Relaxed surfaces of Al2Be13Si13P28 (P1)

Miller indices refer to the conventional cell with roughly a = 7.3 Å, b = 6.3 Å, c = 21.3 Å, alpha = 84.1°, beta = 80.1°, gamma = 90.0°. A slab's termination, or an adsorbate's site, needn't be the most stable one. Unless it was free, the lattice is the bulk crystal's, which may come from another functional.

A (001) slab (6 Al, 39 Be, 84 P and 39 Si atoms), relaxed in r2SCAN with the first 72 atoms held:
168
Lattice="9.62 0 0 -2.7151 14.2775 0 0 0 32.5307" pbc="T T F"
Si 2.023 0.421 12.891
Be 8.234 1.605 12.887
Be 4.802 2.798 12.885
Si 1.363 3.992 12.919
Si 7.532 5.18 12.891
Be 4.123 6.364 12.887
Be 0.691 7.557 12.885
Si 6.871 8.751 12.919
Si 3.42 9.939 12.891
Be 0.011 11.123 12.887
Be 6.199 12.316 12.885
Si 2.759 13.511 12.919
P 9.545 0.009 13.504
P 5.433 4.768 13.504
P 1.322 9.527 13.504
P 6.189 1.261 13.599
P 2.077 6.02 13.599
P -2.035 10.779 13.599
P 2.789 2.409 13.66
P 8.897 3.542 13.658
P -1.323 7.168 13.66
P 4.786 8.302 13.658
P 4.185 11.927 13.66
P 0.674 13.061 13.658
Al 9.597 0.01 15.846
Al 5.485 4.77 15.846
Al 1.373 9.529 15.846
Si 6.183 1.187 15.882
Be 2.72 2.419 15.872
Be 8.935 3.58 15.87
Si 2.071 5.947 15.882
Be 8.228 7.178 15.872
Be 4.823 8.34 15.87
Si 7.579 10.706 15.882
Be 4.116 11.937 15.872
Be 0.712 13.099 15.87
P 4.038 0.818 16.513
P 0.717 2.099 16.547
P -0.073 5.577 16.513
P 6.225 6.858 16.547
P 5.435 10.337 16.513
P 2.113 11.617 16.547
P 6.955 3.145 16.625
P 3.356 4.303 16.639
P 2.844 7.904 16.625
P -0.755 9.062 16.639
P -1.268 12.664 16.625
P 4.753 13.821 16.639
Si 4.104 0.802 18.751
Si 0.69 2.03 18.754
Be 6.875 3.186 18.764
Be 3.388 4.379 18.781
Si -0.007 5.562 18.751
Si 6.198 6.789 18.754
Be 2.763 7.945 18.764
Be -0.724 9.138 18.781
Si 5.501 10.321 18.751
Si 2.086 11.548 18.754
Be -1.348 12.704 18.764
Be 4.784 13.897 18.781
P 2.032 0.374 19.547
P 8.186 1.597 19.466
P 4.812 2.837 19.453
P 7.541 5.134 19.547
P 4.075 6.357 19.466
P 0.7 7.596 19.453
P 3.429 9.893 19.547
P -0.037 11.116 19.466
P 6.208 12.356 19.453
P 1.401 4.003 19.604
P 6.909 8.762 19.604
P 2.798 13.522 19.604
Si 2.767 2.465 6.565
Si -1.344 7.225 6.565
Si 4.164 11.984 6.565
Si -0.65 3.626 7.133
Si 4.858 8.385 7.133
Si 0.746 13.145 7.133
Be -0.007 0.11 7.428
Be 6.174 1.201 7.417
Be 5.501 4.869 7.428
Be 2.062 5.96 7.417
Be 1.39 9.628 7.428
Be 7.57 10.719 7.417
P 4.103 0.909 7.668
P 0.769 2.04 7.694
P 6.832 3.217 7.655
P 3.453 4.4 7.666
P -0.009 5.668 7.668
P 6.278 6.799 7.694
P 2.72 7.977 7.655
P -0.658 9.159 7.666
P 5.5 10.427 7.668
P 2.166 11.558 7.694
P -1.391 12.736 7.655
P 4.85 13.918 7.666
Be 4.107 0.803 9.922
Be 0.682 2.023 9.948
Si 3.426 4.39 9.945
Be -0.005 5.562 9.922
Be 6.19 6.783 9.948
Si -0.686 9.149 9.945
Be 5.503 10.321 9.922
Be 2.078 11.542 9.948
Si 4.823 13.908 9.945
Si 6.857 3.201 9.973
Si 2.745 7.96 9.973
Si -1.367 12.719 9.973
P 2.078 0.48 10.601
P 1.314 3.984 10.629
P 7.587 5.239 10.601
P 6.823 8.743 10.629
P 3.475 9.998 10.601
P 2.711 13.502 10.629
P 8.291 1.629 10.694
P 4.769 2.732 10.684
P 4.179 6.388 10.694
P 0.657 7.492 10.684
P 0.067 11.147 10.694
P 6.166 12.251 10.684
Be 2.069 0.403 21.717
Si 8.298 1.684 21.666
Si 4.723 2.809 21.689
Be 7.578 5.162 21.717
Si 4.187 6.444 21.666
Si 0.612 7.568 21.689
Be 3.466 9.921 21.717
Si 0.075 11.203 21.666
Si 6.12 12.327 21.689
Be 1.419 3.956 21.85
Be 6.927 8.715 21.85
Be 2.816 13.474 21.85
P -0.002 0.024 22.397
P -0.62 3.644 22.426
P 5.506 4.783 22.397
P 4.888 8.403 22.426
P 1.394 9.542 22.397
P 0.776 13.162 22.426
P 2.68 2.319 22.518
P 8.188 7.078 22.518
P 4.076 11.837 22.518
P 6.245 1.371 22.614
P 2.134 6.13 22.614
P -1.978 10.89 22.614
P 6.615 2.353 24.645
Si 8.846 3.171 24.62
P 2.503 7.112 24.645
Si 4.734 7.93 24.62
P -1.609 11.871 24.645
Si 0.622 12.689 24.62
Al 5.264 4.414 24.734
Al 1.152 9.173 24.734
Al 6.661 13.932 24.734
Si 2.658 2.057 24.824
Si 8.167 6.816 24.824
Si 4.055 11.575 24.824
Be 5.9 0.489 25.487
Be 1.789 5.248 25.487
Be 7.297 10.007 25.487
P 0.582 1.674 25.61
P 6.09 6.433 25.61
P 1.978 11.193 25.61
P 3.784 0.311 25.714
P -0.327 5.07 25.714
P 5.181 9.829 25.714
P 3.319 3.882 25.863
P -0.793 8.641 25.863
P 4.715 13.4 25.863
